Relaxed structures: P-62m SrAs(10-10) on P3121 Te(10-10)

3 cells of SrAs(10-10) on 6 of Te(10-10), with [1-21-3] along [2-42-3]; the film is strained by +3.7% and −0.6% in the plane and −1.1% along its normal. The learned potential PET-MAD placed the film on the substrate, for up to three pairs of terminations. DFT then relaxed up to 6 Å on each side of the interface, with the rest of the substrate held and the rest of the film rigid, and the same atoms of each slab alone.

The strained slab of P-62m SrAs(10-10) alone (72 As and 72 Sr atoms), relaxed in r2SCAN+rVV10:
144
Lattice="8.9331 5.9503 0 -8.9331 11.9007 0 0 0 40.32" pbc="T T F"
As 2.227 4.444 7.216
Sr 4.787 6.039 7.217
As -3.728 6.428 7.216
Sr -1.169 8.023 7.217
Sr -7.124 10.006 7.217
As -0.751 14.361 7.216
As -0.15 5.258 7.295
As 2.827 13.192 7.295
As -3.128 15.175 7.295
Sr 0.107 2.341 7.463
Sr 3.085 10.275 7.463
Sr -2.87 12.258 7.463
As 6.687 7.417 9.418
As 0.731 9.4 9.418
As -5.224 11.384 9.418
Sr 3.578 2.702 9.526
Sr -2.377 4.686 9.525
As 4.301 8.198 9.466
As -1.654 10.182 9.466
As -7.61 12.165 9.466
Sr 0.6 12.619 9.526
Sr 1.591 6.335 9.597
Sr -4.365 8.318 9.597
Sr -1.387 16.252 9.597
Sr 0.004 2.109 11.746
Sr 2.982 10.042 11.746
Sr -2.974 12.026 11.746
As 2.24 4.398 11.901
As -0.204 5.233 11.901
As -3.715 6.381 11.901
As 2.773 13.167 11.901
As -0.737 14.315 11.901
As -3.182 15.151 11.901
Sr 4.965 6.385 12.054
Sr -0.991 8.368 12.054
Sr -6.946 10.352 12.054
Sr 3.476 2.417 14.112
Sr -2.48 4.401 14.112
Sr 0.498 12.335 14.112
As 7.239 7.217 14.261
As 3.729 8.364 14.263
As 1.284 9.2 14.261
As -2.227 10.348 14.263
As -4.671 11.184 14.261
As -8.182 12.331 14.263
Sr 1.493 6.075 14.417
Sr -4.463 8.059 14.417
Sr -1.485 15.992 14.417
Sr 0.101 2.367 16.621
As 2.804 4.222 16.621
As -0.757 5.432 16.622
As -3.151 6.205 16.621
Sr 5.049 6.628 16.622
Sr -0.906 8.612 16.622
Sr 3.079 10.301 16.621
Sr -6.862 10.595 16.622
Sr -2.877 12.284 16.621
As 2.221 13.366 16.622
As -0.174 14.139 16.621
As -3.735 15.349 16.622
Sr 1.493 6.076 18.825
Sr -4.463 8.059 18.825
Sr -1.485 15.993 18.825
As 7.24 7.217 18.98
As 3.729 8.365 18.98
As 1.284 9.2 18.98
As -2.226 10.348 18.98
As -4.671 11.184 18.98
As -8.182 12.332 18.98
Sr 3.476 2.418 19.133
Sr -2.48 4.401 19.133
Sr 0.498 12.335 19.133
Sr 4.965 6.384 21.191
Sr -0.991 8.368 21.191
Sr -6.946 10.351 21.191
As 2.24 4.397 21.342
As -0.205 5.233 21.34
As -3.716 6.381 21.342
As 2.773 13.167 21.34
As -0.738 14.315 21.342
As -3.182 15.151 21.34
Sr 0.004 2.108 21.496
Sr 2.982 10.042 21.496
Sr -2.974 12.025 21.496
Sr 3.56 2.662 23.701
Sr -2.395 4.645 23.701
Sr 1.59 6.334 23.7
As 6.687 7.415 23.701
As 4.293 8.188 23.7
Sr -4.366 8.318 23.7
As 0.732 9.399 23.701
As -1.663 10.172 23.7
As -5.223 11.382 23.701
As -7.618 12.155 23.7
Sr 0.583 12.579 23.701
Sr -1.388 16.251 23.7
Sr 0.004 2.109 25.904
Sr 2.982 10.042 25.904
Sr -2.974 12.026 25.904
As 2.24 4.398 26.058
As -0.204 5.233 26.058
As -3.715 6.381 26.058
As 2.773 13.167 26.058
As -0.737 14.315 26.058
As -3.182 15.151 26.058
Sr 4.965 6.385 26.212
Sr -0.991 8.368 26.212
Sr -6.946 10.352 26.212
Sr 3.476 2.417 28.27
Sr -2.48 4.401 28.27
Sr 0.498 12.335 28.27
As 7.239 7.217 28.419
As 3.729 8.364 28.421
As 1.284 9.2 28.419
As -2.227 10.348 28.421
As -4.671 11.184 28.419
As -8.182 12.331 28.421
Sr 1.493 6.075 28.575
Sr -4.463 8.059 28.575
Sr -1.485 15.992 28.575
Sr 0.112 2.405 30.692
Sr 3.09 10.339 30.692
Sr -2.866 12.323 30.692
Sr 5.059 6.65 30.772
Sr -0.896 8.633 30.772
Sr -6.851 10.617 30.772
As 2.809 4.237 30.863
As -0.746 5.445 30.915
As -3.146 6.22 30.863
As 2.231 13.379 30.915
As -0.169 14.154 30.863
As -3.724 15.362 30.915
Sr 1.596 6.278 32.892
Sr -4.359 8.262 32.892
Sr -1.381 16.195 32.892
As 0.73 0.488 33.036
As 7.292 7.232 32.977
As 3.708 8.421 33.036
As 1.337 9.215 32.977
As -2.248 10.405 33.036
As -4.619 11.199 32.977
Sr -2.656 4.05 33.105
Sr 0.322 11.984 33.105
Sr -5.634 13.968 33.105
